Relaxed structures from a DFT study of the etch step (*Si)SiF3 + H2O(g) → *SiH + SiF3(OH)(g) (H2O breaking the last Si-Si back bond; once the site has reacted with 2 F2) on Si(111), with one F on each top Si atom

They can include metastable forms, forms that only their symmetry keeps from distorting, and reference structures, such as a clean host or a free molecule. Many lattices were held, and may come from another functional. Learned potentials proposed many of the starting structures, and made any amorphous part.

A slab (13 F, 11 H, 1 O and 54 Si atoms), relaxed in r2SCAN+rVV10 with the first 27 atoms held:
79
Lattice="11.531 0 0 -5.7655 9.9861 0 0 0 27.5" pbc="T T F"
H 1.922 1.11 6
H 5.765 1.11 6
H 9.609 1.11 6
H 0 4.438 6
H 3.844 4.438 6
H 7.687 4.438 6
H -1.922 7.767 6
H 1.922 7.767 6
H 5.766 7.767 6
Si 1.922 1.11 7.495
Si 5.765 1.11 7.495
Si 9.609 1.11 7.495
Si 0 4.438 7.495
Si 3.844 4.438 7.495
Si 7.687 4.438 7.495
Si -1.922 7.767 7.495
Si 1.922 7.767 7.495
Si 5.766 7.767 7.495
Si 0 0 8.28
Si 3.844 0 8.28
Si 7.687 0 8.28
Si -1.922 3.329 8.28
Si 1.922 3.329 8.28
Si 5.766 3.329 8.28
Si -3.844 6.657 8.28
Si 0 6.657 8.28
Si 3.844 6.657 8.28
Si -0.018 0.032 10.63
Si 7.684 0.02 10.627
Si -1.89 3.319 10.633
Si 5.764 3.323 10.63
Si 7.674 6.636 10.593
Si -1.925 9.915 10.573
Si 1.927 3.34 10.664
Si 0.069 6.649 10.654
Si 3.836 6.661 10.656
Si 3.849 2.123 11.295
Si -1.904 5.565 11.312
Si -3.873 8.852 11.325
Si 7.697 2.243 11.409
Si 5.763 5.55 11.434
Si 0.002 8.886 11.404
Si 3.836 8.892 11.415
Si 0.019 2.226 11.516
Si 1.972 5.545 11.599
Si 3.641 2.062 13.605
Si -1.863 5.643 13.614
Si -3.958 8.77 13.637
F 2.936 3.539 13.663
Si -0.147 9.111 13.74
Si 7.673 2.321 13.76
Si 5.93 5.612 13.797
Si 3.753 8.937 13.765
Si 0 2.251 13.928
Si 1.823 5.748 14.062
Si -1.979 7.826 14.448
Si 1.854 0.906 14.529
Si 5.666 1.366 14.523
Si 7.854 4.541 14.494
F 4.873 4.568 14.454
Si 5.655 7.8 14.539
Si 9.551 1.159 14.566
Si -0.099 4.53 14.572
Si 1.738 8.027 14.566
F -2.004 7.765 16.05
F 2.124 0.655 16.097
F 5.677 1.331 16.123
F 7.901 4.521 16.099
F -0.54 4.72 16.113
Si 2.93 5.154 16.066
F 5.857 8.037 16.11
F 9.428 1.079 16.164
F 1.784 8.193 16.166
F 3.316 3.634 16.291
F 4.179 6.042 16.468
O 0.51 2.52 16.865
F 1.846 5.475 17.171
H 0.965 1.895 17.437
H 0.014 3.117 17.434

A slab (10 F, 10 H and 53 Si atoms), relaxed in r2SCAN+rVV10 with the first 27 atoms held:
73
Lattice="11.531 0 0 -5.7655 9.9861 0 0 0 27.5" pbc="T T F"
H 1.922 1.11 6
H 5.765 1.11 6
H 9.609 1.11 6
H 0 4.438 6
H 3.844 4.438 6
H 7.687 4.438 6
H -1.922 7.767 6
H 1.922 7.767 6
H 5.766 7.767 6
Si 1.922 1.11 7.495
Si 5.765 1.11 7.495
Si 9.609 1.11 7.495
Si 0 4.438 7.495
Si 3.844 4.438 7.495
Si 7.687 4.438 7.495
Si -1.922 7.767 7.495
Si 1.922 7.767 7.495
Si 5.766 7.767 7.495
Si 0 0 8.28
Si 3.844 0 8.28
Si 7.687 0 8.28
Si -1.922 3.329 8.28
Si 1.922 3.329 8.28
Si 5.766 3.329 8.28
Si -3.844 6.657 8.28
Si 0 6.657 8.28
Si 3.844 6.657 8.28
Si 0.008 0.015 10.622
Si 7.702 0.001 10.627
Si 1.926 3.321 10.625
Si 5.765 3.349 10.648
Si 9.599 3.33 10.628
Si -0.02 6.643 10.609
Si 3.831 6.657 10.639
Si 7.641 6.656 10.645
Si -1.889 9.963 10.604
Si -0.002 2.231 11.413
Si 3.854 2.185 11.379
Si 7.682 2.218 11.422
Si 1.893 5.542 11.39
Si -1.957 5.553 11.396
Si 0.032 8.848 11.401
Si -3.822 8.898 11.374
Si 3.862 8.882 11.407
Si 5.722 5.558 11.527
Si 4.038 2.043 13.712
Si 1.822 5.476 13.725
Si -2.04 5.57 13.74
Si 0.159 8.695 13.745
Si -3.646 9.097 13.696
Si 7.689 2.204 13.78
Si 0.001 2.269 13.768
Si 3.936 8.892 13.756
Si 5.872 5.81 13.923
F 4.604 3.475 14.23
H 2.815 4.479 14.156
Si 5.889 0.881 14.51
Si 9.632 1.12 14.522
Si 2.001 1.301 14.534
Si -0.133 4.492 14.499
Si 2.103 7.638 14.53
Si -1.866 7.785 14.491
Si 6.004 8.053 14.503
Si 7.628 4.419 14.584
F 4.57 5.724 14.894
F 5.839 0.927 16.114
F 9.63 1.107 16.126
F 1.964 1.213 16.134
F -0.114 4.499 16.105
F 2.075 7.675 16.131
F -1.904 7.796 16.094
F 5.986 8.121 16.107
F 7.752 4.377 16.182
